Relaxed surfaces of Cu2HgGeTeS3 (Cm)

Miller indices refer to the conventional cell with roughly a = 8.1 Å, b = 8.1 Å, c = 6.7 Å, beta = 125.6°. A slab's termination, or an adsorbate's site, needn't be the most stable one. Unless it was free, the lattice is the bulk crystal's, which may come from another functional.

A (010) slab (6 Cu, 3 Ge, 3 Hg, 9 S and 3 Te atoms), relaxed in r2SCAN+rVV10:
24
Lattice="6.6556 0 0 -1.9835 6.5134 0 0 0 25.81" pbc="T T F"
S 4.545 4.158 7.038
Cu 2.615 3.824 7.83
Te 5.938 0.829 8.544
Ge 5.45 3.372 8.85
S 0.935 4.134 9.066
Hg 3.541 0.112 9.434
Cu 2.253 3.196 10.663
S 4.359 4.102 10.724
Cu 4.457 6.441 10.942
S 1.922 0.955 11.136
Ge 3.149 0.19 12.905
S 5.392 0.64 12.905
Hg 5.45 3.237 12.905
Te 1.377 4.148 12.905
S 1.922 0.955 14.674
Cu 4.457 6.441 14.868
Cu 2.253 3.196 15.147
S 4.359 4.102 15.086
Hg 3.541 0.112 16.376
S 0.935 4.134 16.744
Ge 5.45 3.372 16.96
Te 5.938 0.829 17.266
Cu 2.615 3.824 17.98
S 4.545 4.158 18.772

A (001) slab (6 Cu, 3 Ge, 3 Hg, 9 S and 3 Te atoms), relaxed in r2SCAN+rVV10 with the first 8 atoms held:
24
Lattice="5.651 0 0 -0.034 5.6509 0 0 0 29.0428" pbc="T T F"
S 5.411 0.239 12.538
Te 2.799 2.835 12.694
Cu 1.054 1.45 13.969
Cu 4.174 4.588 13.969
S 2.508 0.033 15.07
S 5.599 3.143 15.07
Hg 3.977 1.664 16.505
Ge 1.264 4.36 16.466
Te 0.509 5.111 7.23
S 2.233 3.397 7.474
Cu 1.445 1.537 8.488
Cu 4.089 4.196 8.488
S 2.964 0.213 9.657
S 5.422 2.686 9.657
Ge 4.196 1.447 11.064
Hg 1.229 4.395 11.058
S 2.487 3.145 17.933
Te 5.54 0.111 18.114
Cu 1.326 1.833 19.416
Cu 3.792 4.314 19.416
S 2.753 0.367 20.48
S 5.266 2.896 20.48
Hg 0.327 5.292 21.712
Ge 4.143 1.499 21.996

A (110) slab (12 Cu, 6 Ge, 6 Hg, 18 S and 6 Te atoms), relaxed in r2SCAN+rVV10 with the first 22 atoms held:
48
Lattice="5.651 0 0 0.1483 12.1207 0 0 0 29.3885" pbc="T T F"
S 5.487 2.201 11.5
S 2.735 8.261 11.5
Hg 1.458 4.149 12.173
Hg 4.357 10.209 12.173
Te 2.636 0.22 12.847
Te 5.536 6.28 12.847
Cu 4.381 1.983 13.508
Cu 1.629 8.043 13.508
S 2.927 3.604 14.276
S 0.176 9.665 14.276
Ge 4.136 5.448 14.827
Ge 1.385 11.508 14.827
S 0.024 1.253 15.235
S 2.923 7.313 15.235
Cu 1.227 3.117 15.75
Cu 4.127 9.177 15.75
S 5.453 4.751 16.543
S 2.701 10.811 16.543
Hg 4.175 0.639 17.216
Hg 1.424 6.699 17.216
Te 2.602 2.77 17.89
Te 5.502 8.831 17.89
Te 5.6 3.278 7.645
Te 2.475 10.126 7.56
Hg 0.809 0.524 7.752
Cu 1.169 5.145 8.972
Cu 4.203 11.277 8.977
S 0.129 7.132 9.053
S 2.98 1.089 9.336
Ge 1.429 8.862 9.689
Ge 4.195 2.904 9.779
S 3.02 4.788 10.179
S 0.235 10.742 10.276
Cu 1.238 0.557 10.726
Cu 4.223 6.692 10.657
Cu 4.428 4.515 18.616
Cu 1.704 10.446 18.635
S 2.953 6.168 19.247
S 5.754 12.058 19.296
Ge 1.123 1.825 19.768
Ge 4.146 8.042 19.967
S 0.228 3.952 20.353
Cu 1.09 6.106 20.423
Cu 3.834 11.663 20.363
S 2.78 9.726 20.486
Hg 3.983 2.817 21.209
S 2.404 1.09 21.518
S 5.346 7.285 21.602

A (11-2) slab (8 Cu, 4 Ge, 4 Hg, 12 S and 4 Te atoms), relaxed in r2SCAN+rVV10 with the first 11 atoms held:
32
Lattice="5.651 0 0 -2.6833 10.1312 0 0 0 26.1841" pbc="T T F"
S 2.991 4.64 11.259
Cu 1.697 6.429 11.822
S 2.803 8.448 11.849
Ge 4.17 0.091 12.38
Te -0.081 2.141 13.021
Cu 4.195 4.304 13.163
S 0.244 5.818 13.509
Hg -1.226 7.963 13.852
S 0.274 9.993 14.275
Cu 1.663 1.65 14.838
S 2.769 3.67 14.865
S 2.951 5.105 7.553
S -2.385 9.564 7.94
Cu 1.372 3.82 8.197
Hg 2.045 7.515 8.253
S -0.377 2.821 8.87
Cu 4.601 0.614 9.158
Ge 4.235 4.798 9.354
Te -0.067 6.927 9.945
Cu -1.603 9.063 9.994
S 2.876 0.389 10.531
Hg 1.496 2.611 10.809
Ge 1.445 5.426 15.369
Te 2.823 7.509 16.05
Cu 1.37 9.66 16.267
S 0.109 1.11 16.489
Hg 4.16 3.565 17.11
Cu -0.644 7.179 17.203
S 0.36 5.21 17.306
Ge 1.859 0.786 17.737
S 0.152 9.014 18.089
Te 2.763 2.584 19.217

A (110) slab (16 Cu, 8 Ge, 8 Hg, 24 S and 8 Te atoms), relaxed in r2SCAN+rVV10 with the first 22 atoms held:
64
Lattice="5.651 0 0 0.1483 12.1207 0 0 0 34.4313" pbc="T T F"
S 2.927 3.604 14.276
S 0.176 9.665 14.276
Ge 4.136 5.448 14.827
Ge 1.385 11.508 14.827
S 0.024 1.253 15.235
S 2.923 7.313 15.235
Cu 1.227 3.117 15.75
Cu 4.127 9.177 15.75
S 5.453 4.751 16.543
S 2.701 10.811 16.543
Hg 4.175 0.639 17.216
Hg 1.424 6.699 17.216
Te 2.602 2.77 17.89
Te 5.502 8.831 17.89
Cu 4.347 4.533 18.551
Cu 1.595 10.593 18.551
S 5.644 0.094 19.319
S 2.893 6.154 19.319
Ge 1.203 1.937 19.87
Ge 4.102 7.998 19.87
S 5.641 3.803 20.278
S 2.889 9.863 20.278
Te 2.408 10.178 7.563
Te 5.557 3.242 7.669
Hg 0.782 0.533 7.822
Cu 1.143 5.135 8.944
S 0.101 7.121 8.944
Cu 4.143 11.253 9.05
S 2.95 1.075 9.427
Ge 1.316 8.893 9.632
Ge 4.193 2.876 9.835
S 3.001 4.767 10.144
S 5.78 10.694 10.393
Cu 4.238 6.648 10.55
Cu 1.161 0.502 10.783
S 2.672 8.169 11.342
S 5.536 2.257 11.555
Hg 1.519 4.22 12.192
Hg 4.14 10.027 12.324
Te 5.494 6.3 12.8
Te 2.637 0.21 12.868
Cu 4.382 1.984 13.508
Cu 1.634 8.031 13.477
Cu 1.185 5.677 20.793
Cu 4.095 11.723 20.794
S 2.478 1.196 21.601
S 5.445 7.327 21.572
Hg 4.079 3.102 22.183
Hg 1.42 9.352 22.335
Te 2.653 5.349 22.888
Te 5.412 11.409 22.959
Cu 4.43 7.11 23.636
Cu 1.482 0.881 23.726
S 5.571 2.535 24.301
S 2.934 8.726 24.332
Ge 1.124 4.412 24.741
Ge 4.104 10.608 25.058
Cu 3.664 2.12 25.382
S 0.219 6.513 25.374
Cu 1.057 8.668 25.486
S 2.6 0.186 25.556
Hg 3.977 5.37 26.222
S 2.368 3.671 26.519
S 5.331 9.862 26.675
